Relaxed structures from a DFT study of Cl on O's site in amorphous In-Zn oxide (In:Zn = 1:2)

They can include metastable forms and reference structures, such as a clean host or a free molecule. Learned potentials proposed many of the starting structures, and made any amorphous part.

A periodic cell (ClIn24O83Zn48, charge +1), relaxed in r2SCAN:
156
Lattice="12.4829 0 0 0 12.4829 0 0 0 12.4829" pbc="T T T"
O 12.335 11.854 0.053
Zn 2.714 0.122 0.165
In 4.874 7.944 0.276
O 11.767 2.9 0.571
O 2.301 4.54 0.561
O 11.867 8.326 0.581
In 8.287 9.048 0.645
O 9.575 0.766 0.744
O 8.232 3.797 0.653
Zn 5.562 11.425 0.713
Zn 11.523 0.99 0.774
O 8.945 6.888 0.782
O 7.494 11.157 0.777
O 2.835 7.749 0.95
O 2.474 10.837 1.038
O 5.149 2.927 1.097
O 5.709 6.043 1.105
O 2.212 1.673 1.176
Zn 10.056 3.525 1.195
O 11.122 5.409 1.235
Zn 4.189 4.643 1.292
In 0.496 4.573 1.611
O 5.145 9.665 1.593
Zn 6.862 3.237 2.011
In 8.254 0.046 2.107
In 0.741 11.355 2.091
Zn 3.923 1.812 2.158
O 4.855 0.095 2.259
Zn 12.306 8.036 2.378
O 12.19 0.617 2.63
In 9.567 6.015 2.676
O 8.258 9.049 2.694
O 0.923 6.414 2.848
Zn 2.702 7.313 2.846
In 3.758 10.774 2.946
O 3.651 5.554 3.035
O 7.389 1.586 3.123
O 9.719 3.938 3.093
Zn 5.612 6.039 3.109
Zn 6.409 9.391 3.112
Zn 1.351 1.657 3.218
O 0.023 9.784 3.186
O 0.655 3.584 3.407
O 6.408 4.353 3.527
O 10.894 7.385 3.563
O 2.134 11.985 3.603
O 3.13 2.418 3.835
O 5.619 7.776 3.939
O 2.965 8.972 3.934
Zn 5.777 0.493 3.951
Zn 11.113 0.191 4.111
Zn 8.769 2.57 4.163
Zn 11.38 3.574 4.188
O 5.729 10.954 4.164
Cl 9.086 11.544 4.216
In 2.558 4.394 4.368
In 9.43 8.663 4.362
Zn 12.376 6.243 4.529
O 8.567 6.522 4.459
Zn 1.135 9.33 4.696
O 10.543 1.942 4.792
Zn 6.896 7.172 5.233
Zn 4.314 8.468 5.295
In 5.981 3.689 5.429
Zn 1.397 12.102 5.415
O 5.421 1.583 5.512
O 11 4.998 5.526
O 1.097 1.603 5.591
O 0.502 7.75 5.688
O 7.626 8.964 5.674
O 1.296 5.178 5.812
O 11.807 12.055 5.776
O 8.005 3.11 5.856
Zn 6.554 10.586 5.876
In 3.17 1.84 5.965
O 3.941 3.896 6.041
In 8.917 5.172 6.148
O 10.415 9.285 6.126
O 3.89 6.91 6.313
O 1.264 10.365 6.346
O 6.721 5.596 6.357
O 3.387 12.274 6.45
In 11.664 1.502 6.589
Zn 11.352 7.607 6.679
Zn 8.057 1.331 6.84
O 4.849 9.757 6.796
Zn 11.775 10.526 6.891
Zn 5.214 0.169 6.954
Zn 12.289 4.715 6.984
In 1.939 6.875 6.981
O 7.081 12.083 7.053
Zn 8.804 8.741 7.187
O 9.612 6.95 7.251
Zn 5.279 6.269 7.481
In 2.944 10.458 7.543
O 9.869 1.218 7.611
O 11.958 3.136 7.937
Zn 3.402 4.168 7.927
O 2.741 2.34 8.122
O 8.976 4.6 8.237
O 12.276 6.468 8.213
O 2.164 8.54 8.411
Zn 5.954 9.462 8.374
O 7.566 2.03 8.694
Zn 9.459 2.842 8.656
O 5.327 4.536 8.662
O 2.539 5.677 8.677
O 5.134 0.916 8.78
O 11.587 10.056 8.761
Zn 5.781 2.692 8.853
O 5.463 7.603 8.923
O 8.044 9.09 8.874
O 12.276 0.453 9.053
In 0.937 2.218 9.142
Zn 7.308 4.859 9.237
In 10.07 6.204 9.171
In 7.029 0.027 9.405
Zn 10.4 0.612 9.435
O 2.787 11.434 9.379
In 0.269 8.415 9.556
Zn 3.465 1.012 9.666
O 5.994 10.752 9.742
Zn 0.786 5.412 9.806
In 3.446 7.445 9.759
In 9.753 9.834 9.836
O 9.044 11.848 9.941
Zn 7.071 7.848 10.075
O 8.197 6.283 10.315
O 10.713 7.948 10.279
In 0.854 11.708 10.36
O 9.949 2.357 10.518
O 0.875 3.642 10.627
Zn 4.285 10.831 10.572
Zn 4.764 4.497 10.728
O 11.177 5.305 10.713
O 1.354 7.019 10.773
O 1.883 1.003 10.882
O 4.016 2.735 10.9
O 6.728 4.088 10.966
O 0.75 9.793 11.089
Zn 11.428 3.44 11.186
O 3.813 9.04 11.181
O 4.159 6.199 11.32
O 7.118 0.998 11.42
Zn 8.159 2.643 11.435
Zn 5.359 1.725 11.94
Zn 8.714 12.093 11.866
O 4.482 12.329 11.873
Zn 2.242 2.812 11.952
O 6.817 8.116 11.969
O 9.676 10.095 11.953
Zn 2.339 6.281 12.245
In 10.848 6.809 12.15
In 7.409 5.691 12.297
Zn 2.18 9.279 12.34
Zn 11.608 10.056 12.354

A periodic cell (ClIn24O83Zn48, charge +1), relaxed in HSE06:
156
Lattice="12.4829 0 0 0 12.4829 0 0 0 12.4829" pbc="T T T"
O 12.347 11.842 0.076
Zn 2.739 0.13 0.182
In 4.875 7.946 0.262
O 2.275 4.555 0.549
O 11.759 2.907 0.574
O 8.224 3.795 0.649
O 11.848 8.32 0.569
O 9.585 0.743 0.739
In 8.284 9.046 0.652
Zn 5.568 11.421 0.738
Zn 11.53 0.99 0.789
O 8.935 6.874 0.789
O 7.502 11.16 0.797
O 2.849 7.755 0.937
O 2.476 10.842 1.039
O 5.138 2.922 1.104
O 5.705 6.037 1.083
O 2.218 1.681 1.174
Zn 10.054 3.546 1.199
O 11.123 5.417 1.24
Zn 4.17 4.636 1.287
In 0.491 4.588 1.614
O 5.139 9.655 1.595
Zn 6.85 3.233 2.017
In 8.278 0.045 2.104
In 0.759 11.359 2.099
Zn 3.915 1.806 2.172
O 4.843 0.087 2.272
Zn 12.283 8.047 2.369
O 12.205 0.608 2.639
In 9.574 6.022 2.68
O 8.256 9.037 2.692
O 0.914 6.43 2.834
Zn 2.697 7.312 2.829
In 3.759 10.764 2.944
O 3.634 5.543 3.03
O 7.403 1.571 3.113
O 9.71 3.954 3.091
Zn 5.594 6.028 3.09
Zn 6.4 9.373 3.115
Zn 1.338 1.679 3.231
O 0.047 9.787 3.174
O 0.647 3.611 3.404
O 6.394 4.347 3.537
O 10.882 7.391 3.56
O 2.147 11.961 3.608
O 3.117 2.429 3.843
O 5.622 7.755 3.945
O 2.974 8.967 3.926
Zn 5.787 0.482 3.954
Zn 11.121 0.185 4.118
Zn 8.764 2.583 4.163
Zn 11.367 3.586 4.185
O 5.725 10.944 4.16
Cl 9.098 11.533 4.19
In 2.562 4.394 4.374
In 9.414 8.647 4.361
Zn 12.392 6.26 4.527
O 8.579 6.512 4.464
Zn 1.148 9.325 4.693
O 10.544 1.943 4.78
Zn 6.905 7.159 5.228
Zn 4.314 8.467 5.293
In 5.983 3.687 5.435
Zn 1.408 12.106 5.419
O 5.413 1.59 5.504
O 10.996 5.007 5.526
O 1.099 1.604 5.577
O 0.505 7.75 5.704
O 7.622 8.958 5.676
O 1.309 5.19 5.802
O 11.81 12.069 5.791
O 8.004 3.118 5.856
Zn 6.55 10.583 5.872
In 3.165 1.844 5.961
O 3.945 3.888 6.037
O 10.407 9.271 6.099
In 8.919 5.179 6.16
O 3.885 6.921 6.324
O 1.27 10.369 6.342
O 6.724 5.59 6.363
O 3.379 12.294 6.471
In 11.659 1.516 6.565
Zn 11.351 7.612 6.694
Zn 8.065 1.327 6.849
O 4.83 9.77 6.802
Zn 11.77 10.516 6.872
Zn 5.213 0.198 6.967
Zn 12.293 4.726 6.974
In 1.942 6.877 6.984
O 7.073 12.084 7.044
Zn 8.806 8.734 7.182
O 9.614 6.946 7.269
Zn 5.272 6.265 7.483
In 2.933 10.47 7.546
O 9.886 1.235 7.61
O 12.001 3.118 7.9
Zn 3.406 4.158 7.928
O 2.731 2.334 8.121
O 8.982 4.609 8.242
O 12.271 6.45 8.218
O 2.156 8.541 8.412
Zn 5.941 9.454 8.37
O 7.571 2.014 8.697
Zn 9.443 2.845 8.662
O 5.331 4.527 8.659
O 2.55 5.683 8.665
O 11.548 9.987 8.723
O 5.147 0.912 8.799
Zn 5.796 2.685 8.926
O 5.459 7.603 8.929
O 8.055 9.082 8.876
O 12.283 0.439 9.111
In 0.932 2.203 9.134
Zn 7.309 4.88 9.233
In 10.065 6.209 9.186
In 7.037 0.018 9.403
Zn 10.396 0.615 9.432
O 2.785 11.43 9.382
In 0.265 8.417 9.56
Zn 3.463 1.018 9.651
O 6.003 10.754 9.727
Zn 0.791 5.416 9.794
In 3.44 7.456 9.752
In 9.749 9.822 9.836
O 9.048 11.835 9.938
Zn 7.07 7.858 10.086
O 8.19 6.288 10.33
O 10.712 7.941 10.289
In 0.881 11.724 10.403
O 9.953 2.362 10.512
O 0.868 3.635 10.597
Zn 4.3 10.84 10.566
Zn 4.772 4.519 10.716
O 11.156 5.312 10.726
O 1.355 7.026 10.756
O 1.903 1.008 10.886
O 4.032 2.749 10.891
O 6.735 4.088 10.954
O 0.743 9.805 11.077
Zn 11.432 3.447 11.186
O 3.818 9.042 11.172
O 4.153 6.215 11.305
O 7.12 0.995 11.409
Zn 8.164 2.636 11.433
Zn 5.354 1.721 11.942
Zn 2.243 2.818 11.941
O 9.661 10.075 11.947
Zn 8.702 12.082 11.863
O 4.497 12.323 11.884
O 6.816 8.134 11.982
Zn 2.344 6.297 12.231
In 10.832 6.808 12.154
In 7.412 5.677 12.3
Zn 2.193 9.293 12.33
Zn 11.597 10.054 12.347

A periodic cell (ClIn24O83Zn48, charge -1), relaxed in r2SCAN:
156
Lattice="12.4829 0 0 0 12.4829 0 0 0 12.4829" pbc="T T T"
O 12.374 11.865 0.051
Zn 2.749 0.106 0.244
In 4.858 7.983 0.272
O 2.294 4.553 0.549
O 12.131 8.337 0.528
O 11.793 2.951 0.572
O 9.635 1.091 0.712
O 8.2 3.896 0.653
In 8.249 9.163 0.65
Zn 11.64 1.018 0.77
O 8.977 6.982 0.775
O 7.646 11.313 0.817
Zn 5.719 11.553 0.8
O 2.841 7.717 0.954
O 2.437 10.799 1.041
O 5.14 2.922 1.095
O 5.692 6.058 1.079
O 2.248 1.689 1.19
Zn 9.901 3.073 1.197
O 11.213 5.539 1.184
Zn 4.188 4.635 1.263
In 0.475 4.561 1.601
O 5.21 9.709 1.551
Zn 6.885 3.109 1.986
In 0.716 11.332 2.136
Zn 3.962 1.802 2.206
O 4.859 0.09 2.312
In 8.871 12.278 2.329
Zn 12.316 7.985 2.365
O 12.247 0.644 2.641
In 9.616 5.908 2.564
O 8.285 9.286 2.722
Zn 2.711 7.266 2.842
O 0.945 6.382 2.884
In 3.77 10.759 2.934
O 7.511 1.457 2.966
O 9.782 3.851 2.996
O 3.662 5.509 3.029
Zn 5.632 5.966 3.072
Zn 6.395 9.372 3.121
Zn 1.366 1.655 3.197
O 0.023 9.73 3.191
O 0.679 3.58 3.407
O 6.375 4.258 3.495
O 10.88 7.334 3.513
O 2.146 11.944 3.603
Zn 6.012 0.409 3.912
O 3.13 2.386 3.864
O 5.601 7.725 3.881
O 2.949 8.933 3.905
Zn 10.861 0.084 3.961
Zn 8.766 2.485 4.064
Zn 11.39 3.522 4.152
O 5.626 10.872 4.173
O 8.54 6.455 4.335
In 9.4 8.586 4.308
In 2.57 4.375 4.378
Zn 12.362 6.222 4.523
Zn 1.143 9.31 4.698
O 10.541 1.914 4.765
Zn 6.877 7.103 5.172
Zn 4.263 8.376 5.263
In 6.002 3.637 5.42
Zn 1.333 12.083 5.358
Cl 8.338 12.112 5.363
O 5.524 1.495 5.542
O 11.002 4.978 5.478
O 1.116 1.56 5.631
O 7.6 8.865 5.631
O 11.725 12.028 5.602
O 0.498 7.729 5.683
O 8.073 3.181 5.755
O 1.3 5.141 5.823
Zn 6.388 10.403 5.87
In 3.198 1.785 5.97
O 3.966 3.825 6.038
O 10.371 9.275 6.036
In 8.928 5.184 6.097
O 3.87 6.771 6.242
O 6.716 5.579 6.35
O 1.205 10.384 6.338
In 11.67 1.463 6.509
O 3.396 12.252 6.468
Zn 8.242 1.434 6.739
Zn 11.341 7.645 6.664
O 4.681 9.577 6.798
Zn 11.69 10.556 6.8
Zn 5.231 0.141 6.999
Zn 12.265 4.713 6.966
In 1.935 6.841 6.973
O 9.602 6.962 7.207
Zn 8.776 8.782 7.159
Zn 5.296 6.341 7.468
In 2.898 10.457 7.535
O 6.616 11.413 7.539
O 9.969 1.224 7.664
O 11.957 3.118 7.888
Zn 3.422 4.163 7.91
O 2.736 2.341 8.129
O 8.958 4.614 8.215
O 12.268 6.46 8.179
O 2.134 8.527 8.376
Zn 5.933 9.694 8.419
O 7.599 1.894 8.527
Zn 9.487 2.869 8.64
O 5.346 4.52 8.622
O 11.509 10.013 8.645
O 2.554 5.67 8.673
O 5.154 0.945 8.834
Zn 5.893 2.692 8.792
O 5.459 7.688 8.893
O 8.112 9.142 8.874
O 12.285 0.45 9.129
In 0.915 2.235 9.125
Zn 7.283 4.985 9.183
In 10.045 6.247 9.153
O 2.835 11.434 9.398
Zn 10.41 0.65 9.506
In 0.255 8.44 9.497
In 6.992 12.42 9.464
Zn 3.476 1.074 9.674
In 3.449 7.482 9.738
Zn 0.77 5.431 9.79
In 9.766 9.894 9.88
Zn 7.043 8.001 10.069
O 6.088 10.626 10.124
O 9.057 11.914 10.083
O 8.168 6.389 10.256
O 10.742 7.972 10.252
In 0.922 11.751 10.415
O 9.921 2.45 10.509
O 0.853 3.659 10.607
Zn 4.775 4.523 10.684
O 11.165 5.361 10.687
O 1.357 7.042 10.74
Zn 4.279 10.836 10.674
O 1.925 1.039 10.905
O 3.996 2.792 10.907
O 6.748 4.183 10.912
O 0.728 9.818 11.018
Zn 11.402 3.525 11.229
O 3.734 9.037 11.204
O 7.082 1.146 11.342
O 4.164 6.22 11.282
Zn 8.132 2.793 11.405
Zn 5.312 1.756 11.94
Zn 8.61 12.424 11.949
Zn 2.234 2.827 11.956
O 6.823 8.111 11.994
O 9.763 9.983 11.986
O 4.513 12.357 11.953
In 10.9 6.909 12.133
Zn 2.345 6.277 12.205
In 7.423 5.795 12.278
Zn 2.069 9.213 12.361
Zn 11.649 10.064 12.366

A periodic cell (ClIn24O83Zn48, charge -1), relaxed in HSE06:
156
Lattice="12.4829 0 0 0 12.4829 0 0 0 12.4829" pbc="T T T"
O 12.377 11.853 0.073
Zn 2.766 0.115 0.249
In 4.863 7.983 0.259
O 2.27 4.565 0.537
O 12.089 8.326 0.516
O 11.791 2.953 0.574
O 8.191 3.893 0.646
O 9.63 1.094 0.7
In 8.256 9.158 0.652
Zn 11.631 1.012 0.788
O 8.97 6.956 0.774
O 7.656 11.305 0.83
Zn 5.723 11.54 0.824
O 2.856 7.726 0.941
O 2.444 10.811 1.044
O 5.131 2.917 1.104
O 5.684 6.052 1.06
O 2.259 1.696 1.193
Zn 9.9 3.083 1.196
O 11.211 5.538 1.187
Zn 4.169 4.624 1.26
In 0.469 4.573 1.599
O 5.202 9.695 1.556
Zn 6.875 3.119 1.994
In 0.736 11.339 2.141
Zn 3.963 1.79 2.22
O 4.862 0.081 2.333
In 8.876 12.298 2.319
Zn 12.295 7.997 2.352
O 12.264 0.635 2.648
In 9.625 5.917 2.567
O 8.276 9.229 2.714
Zn 2.703 7.266 2.824
O 0.934 6.4 2.866
In 3.777 10.752 2.941
O 7.515 1.465 2.965
O 9.771 3.867 2.992
O 3.641 5.498 3.023
Zn 5.607 5.963 3.055
Zn 6.388 9.351 3.123
Zn 1.358 1.681 3.188
O 0.044 9.736 3.175
O 0.673 3.605 3.4
O 6.359 4.264 3.508
O 10.869 7.342 3.51
O 2.16 11.915 3.612
Zn 6.027 0.404 3.926
O 3.119 2.392 3.872
O 5.604 7.706 3.895
O 2.957 8.928 3.898
Zn 10.864 0.078 3.963
Zn 8.768 2.492 4.069
Zn 11.378 3.54 4.146
O 5.626 10.855 4.173
O 8.558 6.445 4.346
In 9.391 8.576 4.309
In 2.572 4.37 4.382
Zn 12.377 6.24 4.519
Zn 1.153 9.308 4.692
O 10.548 1.922 4.756
Zn 6.894 7.093 5.168
Zn 4.261 8.378 5.265
In 6.004 3.64 5.424
Zn 1.332 12.091 5.358
Cl 8.319 12.136 5.36
O 5.519 1.508 5.547
O 11.001 4.992 5.476
O 1.121 1.559 5.632
O 7.603 8.861 5.633
O 11.721 12.04 5.618
O 0.501 7.732 5.696
O 8.072 3.197 5.758
O 1.314 5.157 5.807
Zn 6.392 10.401 5.869
In 3.194 1.786 5.965
O 3.968 3.817 6.032
O 10.368 9.262 6.019
In 8.933 5.188 6.106
O 3.86 6.786 6.256
O 1.211 10.389 6.333
O 6.717 5.577 6.357
In 11.666 1.476 6.488
O 3.392 12.271 6.493
Zn 8.249 1.446 6.743
Zn 11.343 7.647 6.68
O 4.662 9.592 6.804
Zn 11.689 10.546 6.788
Zn 5.23 0.157 7.013
Zn 12.273 4.721 6.952
In 1.933 6.845 6.978
O 9.606 6.955 7.224
Zn 8.78 8.771 7.156
Zn 5.286 6.338 7.467
In 2.887 10.467 7.536
O 6.615 11.415 7.533
O 9.983 1.252 7.663
O 12.006 3.105 7.849
Zn 3.425 4.156 7.906
O 2.733 2.334 8.133
O 8.962 4.624 8.218
O 12.27 6.445 8.179
O 2.125 8.526 8.381
Zn 5.925 9.694 8.409
O 7.598 1.883 8.531
O 5.351 4.508 8.619
O 11.492 9.97 8.63
Zn 9.455 2.871 8.654
O 2.563 5.675 8.661
Zn 5.898 2.68 8.845
O 5.164 0.933 8.857
O 5.454 7.688 8.896
O 8.124 9.133 8.878
In 0.914 2.223 9.112
O 12.291 0.447 9.176
Zn 7.284 4.999 9.18
In 10.039 6.251 9.165
O 2.826 11.424 9.4
Zn 10.404 0.656 9.499
In 0.256 8.441 9.512
In 6.999 12.407 9.457
Zn 3.472 1.078 9.665
In 3.445 7.489 9.731
Zn 0.774 5.432 9.778
In 9.767 9.882 9.875
Zn 7.04 8.006 10.076
O 6.089 10.627 10.107
O 9.061 11.901 10.075
O 8.163 6.391 10.269
O 10.746 7.963 10.256
In 0.934 11.758 10.441
O 9.922 2.453 10.507
O 0.847 3.648 10.58
Zn 4.781 4.535 10.671
O 11.149 5.363 10.692
O 1.359 7.042 10.726
Zn 4.288 10.846 10.669
O 1.941 1.031 10.915
O 4.006 2.8 10.906
O 6.753 4.183 10.903
O 0.729 9.827 11.018
Zn 11.408 3.525 11.226
O 3.748 9.036 11.195
O 7.082 1.139 11.33
O 4.161 6.231 11.266
Zn 8.131 2.784 11.41
Zn 5.31 1.75 11.943
Zn 2.235 2.83 11.947
Zn 8.6 12.414 11.944
O 6.827 8.12 12.007
O 9.749 9.965 11.971
O 4.529 12.35 11.968
In 10.882 6.896 12.133
Zn 2.353 6.293 12.195
In 7.422 5.784 12.28
Zn 2.098 9.237 12.352
Zn 11.638 10.06 12.361

A periodic cell (In24O84Zn48), relaxed in r2SCAN:
156
Lattice="12.4829 0 0 0 12.4829 0 0 0 12.4829" pbc="T T T"
Zn 2.48 12.476 0.056
In 4.843 7.943 0.301
O 12.236 11.842 0.266
O 11.595 2.902 0.633
O 8.092 3.77 0.639
O 2.276 4.507 0.634
O 11.969 8.371 0.563
In 8.25 9.077 0.578
O 8.937 6.9 0.705
O 7.465 11.201 0.757
Zn 5.546 11.47 0.81
Zn 11.515 0.99 0.928
O 2.104 1.594 1.047
O 2.816 7.717 0.958
O 9.481 0.81 1.057
O 5.01 2.809 1.104
O 5.682 6.061 1.118
O 2.256 10.752 1.055
O 11.224 5.613 1.246
Zn 9.704 2.893 1.285
Zn 4.196 4.589 1.415
In 0.397 4.475 1.593
O 5.137 9.662 1.667
Zn 6.765 3.102 1.98
Zn 3.713 1.696 2.134
In 0.526 11.308 2.206
Zn 12.201 7.884 2.361
O 4.658 12.463 2.384
In 8.26 12.128 2.487
In 9.583 5.947 2.598
O 8.419 9.187 2.602
O 12.12 0.645 2.822
In 3.543 10.653 2.778
O 0.9 6.382 2.893
Zn 2.657 7.261 2.853
O 9.748 3.815 3
O 7.423 1.527 3.078
O 3.655 5.573 3.092
Zn 5.67 6.062 3.143
Zn 6.537 9.46 3.148
O 12.173 9.723 3.31
O 0.593 3.604 3.449
O 6.12 4.221 3.428
Zn 1.172 1.655 3.511
O 10.773 7.377 3.637
O 1.979 11.758 3.669
O 3.019 2.359 3.834
O 6.668 11.317 3.843
Zn 5.77 0.611 3.892
O 5.727 7.841 3.936
O 2.919 8.928 3.926
Zn 8.713 2.551 4.136
In 9.959 9.295 4.094
O 9.425 11.413 4.087
Zn 10.902 0.13 4.246
Zn 11.302 3.514 4.196
O 8.339 6.029 4.222
In 2.519 4.379 4.36
Zn 12.335 6.187 4.529
Zn 1.085 9.323 4.689
O 10.455 1.934 4.92
Zn 7.216 7.318 5.074
Zn 4.385 8.464 5.251
In 5.941 3.76 5.407
O 7.962 9.097 5.398
Zn 7.747 11.055 5.441
O 5.398 1.593 5.518
O 10.987 4.977 5.516
Zn 1.377 12.098 5.492
O 1.105 1.615 5.649
O 0.502 7.711 5.641
O 7.941 3.151 5.825
O 1.298 5.145 5.857
O 11.822 12.098 5.873
In 3.217 1.816 5.992
O 3.907 3.9 6.018
In 8.884 5.159 6.087
O 10.562 9.353 6.175
O 6.705 5.727 6.285
O 3.846 6.962 6.306
O 1.258 10.321 6.368
O 3.4 12.236 6.374
Zn 11.328 7.586 6.587
In 11.652 1.522 6.685
O 4.878 9.824 6.653
Zn 5.306 12.417 6.774
Zn 8.059 1.468 6.869
O 7.245 12.15 6.947
Zn 12.263 4.73 6.991
In 1.905 6.877 6.981
Zn 11.825 10.572 6.984
Zn 8.862 8.777 7.054
O 9.583 6.956 7.153
Zn 5.304 6.375 7.41
In 3.011 10.371 7.449
O 9.832 1.298 7.694
Zn 3.352 4.21 7.88
O 11.952 3.193 8.002
O 2.721 2.353 8.124
O 8.93 4.64 8.204
O 12.237 6.521 8.203
Zn 6.037 9.57 8.161
O 2.135 8.526 8.425
O 5.126 0.855 8.613
O 5.294 4.532 8.584
O 7.509 2.104 8.741
Zn 5.677 2.665 8.677
Zn 9.435 2.922 8.722
O 2.476 5.673 8.698
O 8.083 9.155 8.754
O 12.214 0.546 8.945
O 5.434 7.707 8.857
O 11.662 10.231 8.892
In 10.013 6.262 9.12
In 0.935 2.265 9.204
Zn 7.232 4.935 9.17
O 2.842 11.364 9.266
In 7.009 0.081 9.413
Zn 10.36 0.684 9.508
Zn 3.458 0.947 9.55
In 0.249 8.402 9.563
O 5.997 10.766 9.646
Zn 0.73 5.418 9.841
In 3.445 7.449 9.755
In 9.719 9.928 9.843
Zn 7.029 7.952 10.006
In 0.838 11.598 9.988
O 9.005 11.943 10.08
O 8.14 6.367 10.231
O 10.688 8.004 10.214
O 9.86 2.411 10.586
Zn 4.314 10.788 10.559
O 1.831 0.865 10.747
O 0.822 3.645 10.725
Zn 4.711 4.456 10.681
O 11.143 5.353 10.67
O 3.956 2.686 10.836
O 1.321 7.023 10.82
O 6.67 4.209 10.927
O 0.73 9.85 11.061
O 3.775 9.032 11.205
Zn 7.98 2.742 11.349
Zn 11.327 3.517 11.284
O 4.128 6.17 11.286
O 7.008 1.051 11.404
O 6.761 8.144 11.924
O 9.688 10.06 11.936
O 4.382 12.239 11.931
Zn 5.206 1.644 11.954
Zn 2.241 2.795 11.963
Zn 8.593 12.322 12.024
In 10.863 6.882 12.116
In 7.377 5.737 12.274
Zn 2.342 6.217 12.259
Zn 2.071 9.194 12.326
Zn 11.596 10.094 12.336
